Relaxed structures: amorphous Ca68Ti20Fe12

A learned potential made each cell by melting and quenching, and DFT then relaxed it at 0 K.

A cell of the glass, with its volume free (68 Ca, 12 Fe and 20 Ti atoms), relaxed in r2SCAN:
100
Lattice="15.099 0 0 0 15.099 0 0 0 15.099" pbc="T T T"
Ca 4.463 3.066 0.3
Ca 12.63 0.986 0.511
Ca 2.026 6.285 0.477
Ca 13.095 7.77 0.547
Ca 3.932 11.822 0.661
Ca 1.308 14.818 0.739
Ca 0.74 9.995 0.77
Ca 10.287 10.576 1.215
Ca 8.428 5.227 1.651
Ca 7.169 8.785 2.291
Ca 13.523 4.285 2.411
Ca 7.696 13.437 2.756
Ca 3.459 8.778 2.922
Ca 6.833 1.957 3.237
Ca 10.375 2.186 3.186
Ca 2.034 3.299 3.171
Ca 3.919 14.994 3.22
Ca 4.994 5.513 3.265
Ca 11.307 13.625 3.424
Ca 10.84 7.23 3.49
Ca 1.398 12.292 3.588
Ca 13.273 10.106 3.707
Ca 0.323 6.985 3.792
Ca 14.422 0.741 3.974
Ca 5.249 11.555 4.424
Ca 9.45 10.456 4.991
Ti 8.882 0.261 5.471
Ca 7.979 4.594 5.504
Ca 11.638 4.404 5.688
Ti 6.208 14.623 5.769
Fe 7.649 12.8 5.935
Ti 11.637 0.755 6.045
Ca 4.501 2.607 6.023
Ca 6.137 8.199 6.038
Ca 13.789 12.733 6.168
Ca 15.054 3.589 6.28
Ca 1.752 9.755 6.279
Fe 9.751 2.311 6.446
Ca 2.855 6.11 6.611
Ti 10.139 13.253 6.644
Ca 1.987 14.654 6.92
Ca 13.417 7.358 6.967
Ti 7.573 1.81 7.469
Ti 14.07 0.685 7.624
Ca 9.632 7.195 7.667
Ca 4.805 12.186 7.777
Ti 7.768 13.995 8.041
Ti 12.242 2.695 8.23
Ti 10.05 0.744 8.32
Ca 8.078 10.731 8.346
Ti 9.715 3.802 8.552
Ti 12.019 13.994 8.567
Fe 11.9 5.085 8.65
Ca 12.073 10.722 8.677
Fe 14.366 13.762 8.778
Ca 6.152 4.993 8.88
Ca 2.228 3.028 9.022
Fe 9.81 13.052 9.081
Fe 14.489 2.328 9.186
Ti 14.198 4.689 9.207
Ca 5.134 0.501 9.264
Ca 4.289 8.756 9.375
Ca 1 11.549 9.462
Fe 7.964 2.684 9.722
Ca 0.814 7.548 9.669
Fe 8.14 0.446 9.933
Ti 0.393 0.077 10.111
Ti 12.781 0.905 10.391
Fe 10.208 2.099 10.507
Ca 11.715 7.234 10.705
Ti 12.182 3.702 10.852
Ca 7.617 8.285 11.033
Ti 13.3 13.341 11.006
Ti 10.467 14.492 10.978
Ti 14.976 2.808 11.35
Ca 7.522 13.142 11.282
Ca 4.203 12.223 11.547
Ca 9.016 4.659 11.736
Ca 3.057 5.094 11.924
Ca 6.128 2.527 11.959
Ca 10.611 11.223 12.044
Fe 8.821 0.993 12.1
Ca 2.694 0.96 12.409
Ca 14.035 9.735 12.36
Ca 14.448 5.784 12.668
Ti 14.138 0.395 12.797
Ti 11.274 1.548 12.751
Fe 13.303 2.705 12.924
Ca 2.852 8.99 12.94
Ca 0.973 12.732 12.925
Fe 12.069 14.281 12.861
Ca 9.658 7.757 14.118
Ca 6.995 10.619 14.057
Ca 5.857 6.624 14.228
Ca 9.588 13.954 14.436
Ca 5.754 14.688 14.406
Ca 11.527 4.474 14.471
Ca 0.534 3.042 14.688
Ca 8.459 2.225 14.839
Ca 13.176 12.485 15.051

A cell of the glass, with its volume free (68 Ca, 12 Fe and 20 Ti atoms), relaxed in r2SCAN:
100
Lattice="15.015 0 0 0 15.015 0 0 0 15.015" pbc="T T T"
Fe 4.688 12.409 0.211
Ca 3.812 7.466 0.454
Ca 3.811 0.013 0.79
Ca 3.472 3.594 0.923
Ca 12.718 14.478 0.907
Ca 12.428 3.323 1.022
Ca 7.753 8.725 1.189
Ti 6.957 13.044 1.165
Ca 12.43 7.162 1.453
Ca 14.379 10.914 1.527
Ti 5.143 10.589 1.735
Fe 2.405 9.84 1.848
Ti 2.826 12.173 2.044
Ca 10.61 11.008 2.069
Ca 6.453 5.255 2.183
Ca 6.644 1.308 2.398
Fe 7.581 11.212 2.556
Ca 0.76 14.51 2.887
Ca 0.387 3.388 3.067
Ca 0.677 7.584 3.057
Ca 9.727 14.433 3.071
Ti 5.165 13.06 3.238
Ca 9.52 3.419 3.589
Ti 3.702 8.635 3.671
Ca 9.385 7.262 3.854
Ti 1.392 10.735 4.081
Fe 3.779 10.938 4.198
Ti 6.344 10.159 4.287
Ti 7.602 12.577 4.405
Ca 3.22 5.184 4.585
Fe 3.103 13.204 4.56
Ca 3.555 1.244 4.67
Ca 12.612 1.222 4.772
Ti 9.149 10.416 4.808
Ca 12.329 8.932 4.949
Ca 13.057 12.383 4.894
Ca 12.56 5.065 4.974
Ca 6.12 7.057 5.419
Fe 2.327 9.067 5.769
Ca 6.442 3.612 6.046
Ca 6.85 0.056 6.112
Ti 5.014 12.433 6.115
Fe 7.988 8.861 6.204
Ti 4.595 9.751 6.471
Ti 15.007 9.973 6.452
Ti 2.371 11.689 6.505
Ca 0.69 14.303 6.474
Ca 0.538 6.726 6.656
Ca 0.312 2.924 6.822
Ti 7.295 10.984 6.771
Ca 9.9 12.978 6.89
Ca 9.308 6.053 7.186
Ca 9.688 2.027 7.436
Ti 9.856 9.602 7.462
Ti 12.651 10.817 7.989
Ca 3.759 6.882 8.124
Fe 0.119 11.854 8.194
Ca 12.504 7.522 8.281
Ca 3.732 14.543 8.266
Ca 3.518 3.28 8.426
Ti 2.247 9.725 8.392
Fe 4.498 11.231 8.4
Ca 12.681 14.607 8.59
Fe 14.682 9.565 8.851
Ca 12.378 3.887 8.966
Fe 2.349 12.04 9.054
Ca 6.764 9.047 9.173
Ca 6.857 12.88 9.432
Ca 6.605 5.246 9.688
Ca 6.579 1.617 9.823
Fe 13.502 11.884 9.913
Ca 0.526 7.133 10.41
Ca 10.23 11.276 10.37
Ca 0.623 14.346 10.465
Ca 9.826 7.524 10.632
Ti 13.067 9.603 10.697
Ti 0.705 11.004 10.692
Ca 0.471 3.336 10.849
Ca 9.698 14.942 10.914
Ca 9.5 3.709 11.387
Ca 3.676 9.068 11.358
Ca 3.843 12.549 11.606
Ca 3.464 1.401 12.056
Ca 3.492 5.25 12.068
Ca 12.574 1.515 12.41
Ca 12.604 5.802 12.484
Ca 13.008 12.478 12.689
Ca 6.761 7.109 12.928
Ca 6.51 14.59 13.267
Ca 6.663 10.839 13.431
Ca 6.412 3.386 13.615
Ca 0.377 9.042 13.637
Ca 11.033 9.228 13.671
Ca 1.356 12.982 14.093
Ca 9.657 12.853 14.159
Ca 0.569 1.626 14.476
Ti 3.397 10.523 14.531
Ca 0.519 5.382 14.581
Ca 9.453 1.486 14.79
Ca 9.498 5.47 14.921

A cell of the glass, with its volume free (68 Ca, 12 Fe and 20 Ti atoms), relaxed in r2SCAN:
100
Lattice="15.0909 0 0 0 15.0909 0 0 0 15.0909" pbc="T T T"
Ca 13.511 5.802 0.391
Ca 11.039 11.319 0.522
Ca 7.643 13.399 0.724
Ca 7.14 9.592 0.892
Ca 6.145 5.859 1.181
Ca 4.109 12.338 1.409
Ca 10.716 0.159 1.459
Ca 10.079 5.021 1.901
Ca 14.801 8.907 2.022
Ca 1.723 5.424 2.058
Ca 13.791 2.194 2.192
Ca 1.809 0.046 2.326
Ca 7.665 2.453 2.39
Ca 13.714 13.078 2.41
Ca 11.196 8.416 2.861
Ca 3.932 8.869 2.931
Ca 3.87 2.942 3.033
Ca 5.682 14.944 3.897
Ca 1.33 11.48 4.038
Ca 7.859 7.848 4.067
Ca 10.562 12.327 4.103
Ca 11.006 2.467 4.336
Ca 6.603 11.337 4.398
Ti 0.734 2.959 4.545
Ca 13.315 5.384 4.47
Ca 4.846 5.853 4.862
Ti 12.755 14.957 4.867
Ca 1.286 7.12 5.28
Fe 13.82 13.012 5.407
Ti 0.468 14.922 5.397
Ca 13.255 9.927 5.557
Ca 8.695 4.702 5.685
Fe 2.514 4.022 5.819
Ca 9.057 0.029 5.915
Ti 2.934 1.487 5.931
Ca 3.457 13.292 5.994
Ti 13.515 2.411 6.464
Fe 0.754 2.009 6.64
Ca 5.751 2.753 6.597
Fe 11.663 0.729 6.721
Ca 9.459 10.079 6.838
Ca 3.744 9.484 6.944
Ti 12.069 13.005 7.126
Ca 11.432 6.739 7.329
Ti 0.576 4.319 7.356
Ti 3.17 5.67 7.62
Ti 13.951 14.944 7.643
Ti 10.794 2.726 7.67
Ca 6.825 7.284 7.737
Ca 0.383 12.062 7.716
Ca 6.586 13.283 7.735
Fe 1.766 0.029 7.765
Ti 4.2 0.48 8.368
Ti 2.781 2.844 8.429
Ti 11.137 0.046 8.861
Fe 12.647 1.899 8.891
Ca 0.085 7.176 8.855
Ti 13.1 4.143 8.96
Ti 0.088 1.939 9.069
Ca 8.05 1.399 9.396
Ca 12.763 10.204 9.363
Fe 13.216 13.244 9.495
Ca 9.679 12.467 9.629
Fe 0.412 14.395 9.622
Ca 5.429 4.626 9.799
Ca 9.152 4.897 9.816
Fe 2.429 4.97 9.787
Ca 6.365 10.271 9.827
Ca 3.237 12.845 9.815
Fe 0.24 4.246 9.856
Fe 2.333 0.745 10.074
Ca 3.609 7.683 10.41
Ca 9.716 8.524 10.435
Ti 11.255 2.504 10.625
Ti 13.206 0.303 10.722
Ti 1.911 2.878 11.176
Ca 4.878 1.693 11.337
Ca 1.054 10.135 11.294
Ti 13.967 2.947 11.472
Ca 12.304 5.881 11.483
Ti 15.035 13.218 11.462
Fe 0.439 0.759 11.611
Ca 6.476 13.717 11.753
Ca 0.687 5.921 12.294
Ca 12.142 12.266 12.26
Ca 6.644 7.393 12.541
Ca 9.875 0.031 12.607
Ca 8.577 10.934 12.897
Ca 4.56 10.845 13.105
Ca 2.627 14.429 13.085
Ca 7.894 3.551 13.316
Ca 4.032 4.695 13.411
Ca 13.321 8.978 13.446
Ca 11.657 3.091 13.946
Ca 13.76 15.049 14.047
Ca 9.97 7.416 14.278
Ca 1.096 2.654 14.417
Ca 2.62 8.159 14.579
Ca 0.68 11.716 14.68
Ca 5.151 1.129 15.077

A cell of the glass, with its volume free (68 Ca, 12 Fe and 20 Ti atoms), relaxed in r2SCAN:
100
Lattice="15.1142 0 0 0 15.1142 0 0 0 15.1142" pbc="T T T"
Ca 5.515 9.896 0.034
Ca 8.345 12.227 0.142
Ca 0.111 14.942 0.177
Ca 12.566 2.991 0.282
Ca 11.258 10.048 0.305
Ca 5.626 2.281 0.433
Ca 10.903 6.524 0.373
Ca 1.053 4.046 0.683
Ca 4.06 13.631 1.305
Ca 14.346 7.926 1.352
Ca 4.75 5.724 1.815
Ca 9.124 3.635 2.183
Ca 8.139 8.266 2.233
Ca 11.161 0.15 2.27
Ca 7.387 15.028 2.546
Ca 2.837 9.836 2.563
Ca 13.352 12.087 2.643
Ca 3.032 1.894 3.043
Ca 14.443 1.798 3.508
Ca 12.91 5.27 3.719
Ca 9.759 12.065 3.661
Ca 1.54 6.228 3.76
Ca 6.163 11.446 3.785
Ca 1.459 13.349 3.897
Ca 11.668 8.854 3.964
Ca 6.564 2.937 4.789
Ca 5.364 7.673 4.918
Ca 0.168 9.645 4.918
Ca 11.014 2.761 5.43
Ca 13.016 14.284 5.528
Ca 8.792 5.755 5.623
Ca 4.86 14.773 5.59
Ti 0.026 3.979 5.865
Ca 3.278 4.128 6.052
Ca 8.609 9.236 6.08
Ca 8.949 14.954 6.072
Ti 11.669 6.904 6.436
Ca 3.512 11.234 6.423
Fe 13.734 2.281 6.555
Ca 1.312 0.842 6.662
Ti 14.516 6.743 6.711
Ca 2.528 7.632 7.147
Ti 13.054 9.229 7.099
Ca 10.946 11.778 7.302
Ti 12.842 4.563 7.403
Ca 7.049 12.248 7.649
Fe 0.925 5.098 7.792
Ca 14.97 12.018 7.983
Ca 6.015 5.277 8.336
Ca 12.19 0.771 8.476
Fe 12.57 7.32 8.468
Ti 14.894 3.036 8.573
Ti 10.493 5.685 8.639
Fe 8.524 7.158 8.574
Ti 10.533 8.675 8.557
Ca 5.96 8.877 8.56
Ca 9.016 2.794 8.756
Ti 0.008 8.657 8.969
Fe 12.704 10.036 9.297
Ca 3.024 2.971 9.534
Ti 14.459 5.777 9.469
Fe 9.127 10.934 9.675
Ca 4.442 14.318 9.715
Ti 12.462 3.561 9.879
Ca 2.615 10.455 10.09
Ca 0.469 15.057 10.257
Fe 14.691 10.463 10.406
Ca 12.175 12.733 10.388
Fe 12.337 5.724 10.465
Ca 2.263 6.57 10.502
Fe 10.507 7.2 10.544
Ti 8.27 5.785 10.591
Ca 8.838 14.184 10.578
Fe 10.917 9.884 10.75
Ti 13.056 8.042 10.798
Ti 8.52 8.689 10.75
Ca 6.518 11.221 11.521
Ca 6.511 2.665 11.584
Ca 0.122 3.271 11.873
Ti 0.011 12.149 11.852
Ca 5.71 7.524 12.034
Ca 12.399 1.07 12.122
Ti 0.261 9.09 12.05
Ti 12.857 10.46 12.249
Ti 9.723 10.961 12.278
Ca 10.505 4.437 12.399
Fe 8.788 7.032 12.449
Ti 11.025 8.235 12.722
Ca 2.901 0.93 13.108
Ca 3.721 4.523 13.231
Ca 13.959 6.087 13.164
Ca 3.02 12.142 13.186
Ca 6.135 14.372 13.359
Fe 13.409 8.783 13.633
Ti 8.428 8.899 13.8
Ca 11.966 13.272 14.115
Ca 9.195 1.187 14.228
Ca 7.466 5.432 14.341
Ca 2.332 7.809 14.347
Ca 0.144 11.007 14.888

A cell of the glass, with its volume free (68 Ca, 12 Fe and 20 Ti atoms), relaxed in r2SCAN:
100
Lattice="15.1018 0 0 0 15.1018 0 0 0 15.1018" pbc="T T T"
Ca 5.988 0.674 0.252
Ca 12.842 2.312 0.338
Ti 12.875 5.57 0.418
Ca 9.512 6.232 0.748
Ca 12.382 13.016 0.687
Ca 1.1 7.017 0.854
Ca 9.107 2.613 0.987
Ca 1.268 14.581 1.541
Ca 3.142 3.184 1.723
Ca 4.909 12.703 2.006
Ca 4.436 7.079 2.221
Ca 7.313 9.513 2.327
Ca 13.048 8.324 2.351
Ca 8.878 14.424 2.51
Ca 1.369 10.705 2.56
Ca 14.788 4.426 3.117
Ca 12.44 0.698 3.447
Ca 11.245 4.377 3.432
Ca 10.526 11.226 3.435
Ca 7.138 4.78 3.642
Ca 5.56 1.265 4.128
Ca 14.126 12.794 4.439
Ca 1.16 1.498 4.572
Ca 9.892 7.491 4.576
Ca 4.169 9.849 4.744
Ca 0.891 7.639 4.764
Ca 7.054 12.51 5.123
Ca 3.624 4.834 5.175
Ca 9.104 2.181 5.492
Ca 3.216 13.507 5.455
Ti 13.073 6.205 5.775
Ca 12.871 9.562 5.99
Ca 10.538 14.013 6.208
Fe 11.178 5.112 6.27
Ca 6.284 7.29 6.37
Ti 8.827 5.122 6.541
Ca 12.7 2.514 6.707
Ti 6.347 3.803 7.084
Ca 0.594 4.444 7.167
Ca 9.165 10.042 7.233
Ca 1.067 10.944 7.314
Ca 3.547 1.785 7.473
Ca 0.044 14.743 7.472
Ti 11.069 7.139 7.678
Ca 6.927 0.251 7.843
Ca 2.394 7.74 8.039
Ti 14.009 7.585 8.075
Ca 5.214 11.097 8.143
Fe 8.234 3.193 8.419
Ca 12.486 12.053 8.357
Ti 10.611 4.282 8.559
Ti 12.966 5.389 8.57
Ti 10.014 1.481 8.762
Ti 8.404 6.602 8.781
Fe 11.94 9.244 8.94
Fe 6.743 4.915 9.323
Ca 3.786 4.656 9.487
Fe 12.642 3.108 9.729
Ca 3.561 14.094 9.748
Ti 14.165 9.639 9.816
Fe 10.397 6.486 9.942
Ca 9.13 13.257 9.894
Ti 6.474 2.635 10.07
Ca 5.532 7.842 10.098
Ca 12.493 0.136 10.191
Ca 0.643 2.109 10.212
Ca 0.333 12.698 10.639
Fe 8.582 1.572 10.682
Ti 12.299 7.687 10.676
Ca 9.221 9.385 10.748
Ti 8.931 4.317 10.806
Ca 0.167 5.806 10.768
Fe 10.73 2.537 11.131
Ti 11.934 5.014 11.11
Fe 7.858 6.687 11.154
Ca 2.301 9.699 11.226
Ti 6.298 4.96 11.841
Ca 5.837 11.213 11.794
Ca 12.16 11.446 11.932
Ca 6.586 14.837 11.88
Ti 13.089 2.732 12.205
Ti 9.833 6.712 12.357
Ca 3.932 2.277 12.515
Ti 7.996 2.618 12.878
Ca 3.385 6.384 13.05
Ca 10.31 0.279 13.198
Fe 8.345 4.922 13.229
Fe 13.38 4.937 13.236
Ca 14.185 8.054 13.302
Ca 14.714 15.019 13.278
Ti 10.707 4.06 13.441
Ca 3.28 13.491 13.533
Fe 11.726 6.44 13.637
Ca 6.94 7.938 13.717
Ca 0.735 3.687 14.069
Ca 0.256 11.314 14.245
Ca 10.818 9.305 14.644
Ca 8.19 12.174 14.565
Ca 3.851 9.859 14.885
Ca 6.056 4.469 15.079

A cell of the glass, with its volume free (68 Ca, 12 Fe and 20 Ti atoms), relaxed in r2SCAN:
100
Lattice="15.0537 0 0 0 15.0537 0 0 0 15.0537" pbc="T T T"
Ti 3.596 2.719 0.299
Ti 1.401 4.54 0.545
Ti 1.911 0.653 0.609
Ti 7.602 3.304 0.636
Ca 2.499 7.726 0.627
Fe 7.384 0.786 1.05
Ca 6.432 8.106 1.103
Ca 10.891 3.387 1.327
Ti 4.861 15.042 1.278
Ca 9.391 10.675 1.426
Ti 4.958 5.131 1.472
Ca 10.453 14.57 1.504
Fe 2.83 13.625 1.612
Ca 5.02 11.539 1.769
Ca 13.743 6.2 2.044
Ca 13.369 10.365 2.116
Ca 14.591 13.894 2.054
Ca 9.31 6.536 2.236
Ti 5.433 2.571 2.254
Fe 3.091 1.066 2.724
Ca 0.147 2.67 2.708
Fe 2.947 3.43 2.662
Fe 7.22 4.283 2.925
Ti 8.129 1.812 3.015
Ti 2.204 5.598 3.296
Ca 7.505 13.506 3.44
Fe 5.879 0.706 3.508
Ca 2.003 11.544 3.641
Ti 4.084 14.205 3.936
Fe 4.681 4.689 3.955
Ca 4.268 8.022 4.096
Ca 0.417 8.424 4.407
Ca 12.438 0.767 4.451
Ca 7.908 9.706 4.596
Ca 10.755 12.184 4.64
Ca 11.539 8.227 4.657
Ti 3.963 2.023 4.778
Ca 10.215 4.071 4.774
Ti 6.566 3.102 4.955
Fe 2.323 3.94 5.023
Ca 1.21 0.264 5.085
Ca 7.256 6.252 5.177
Ca 14.171 4.882 5.627
Ca 5.07 11.474 5.672
Ti 6.011 0.389 5.836
Ca 14.193 12.076 5.831
Ca 9.178 0.788 5.932
Ti 4.498 4.499 6.316
Ca 2.084 6.574 6.916
Ca 5.422 8.174 7.604
Ca 2.067 10.497 7.558
Ca 7.647 12.996 7.568
Ca 3.622 14.039 7.684
Ca 13.717 8.815 7.796
Ca 12.244 2.291 7.923
Ca 1.67 2.894 7.92
Ca 8.034 3.973 7.947
Ca 11.114 6.118 7.854
Ca 9.734 9.793 8.016
Ca 11.522 13.451 8.064
Ca 5.177 1.998 8.553
Ca 0.098 14.514 8.881
Ca 8.892 0.773 9.685
Ca 4.207 5.293 9.741
Ca 14.745 5.871 9.924
Ca 5.985 10.766 10.032
Ca 7.946 7.049 10.18
Ca 13.853 11.372 10.559
Ca 2.499 8.478 10.693
Ca 14.485 2.504 10.978
Fe 2.046 3.648 11.043
Ca 10.837 3.988 11.027
Ca 2.599 12.402 11.015
Ti 2.71 1.255 11.089
Ca 11.508 8.148 11.128
Ca 9.528 12.248 11.101
Ca 5.628 14.581 11.388
Ca 12.103 14.957 11.439
Ca 7.03 3.427 11.662
Ti 3.941 3.448 12.571
Ti 1.73 5.452 12.692
Ca 0.539 14.425 12.935
Ca 5.2 6.707 13.004
Ca 8.287 9.435 13.104
Ca 14.806 8.534 13.195
Ca 4.6 10.487 13.416
Fe 3.216 0.918 13.536
Ti 1.452 2.667 13.469
Ca 9.279 1.295 13.579
Ca 13.51 5.01 13.598
Ca 8.842 5.689 13.802
Ca 12.198 12.032 13.98
Ti 5.814 1.527 14.211
Ti 3.693 13.731 14.164
Ca 7.33 13.236 14.336
Fe 5.711 4.007 14.402
Fe 3.304 5.013 14.4
Ca 13.449 1.48 14.74
Ca 11.468 8.156 14.831
Ca 1.33 11.498 14.915
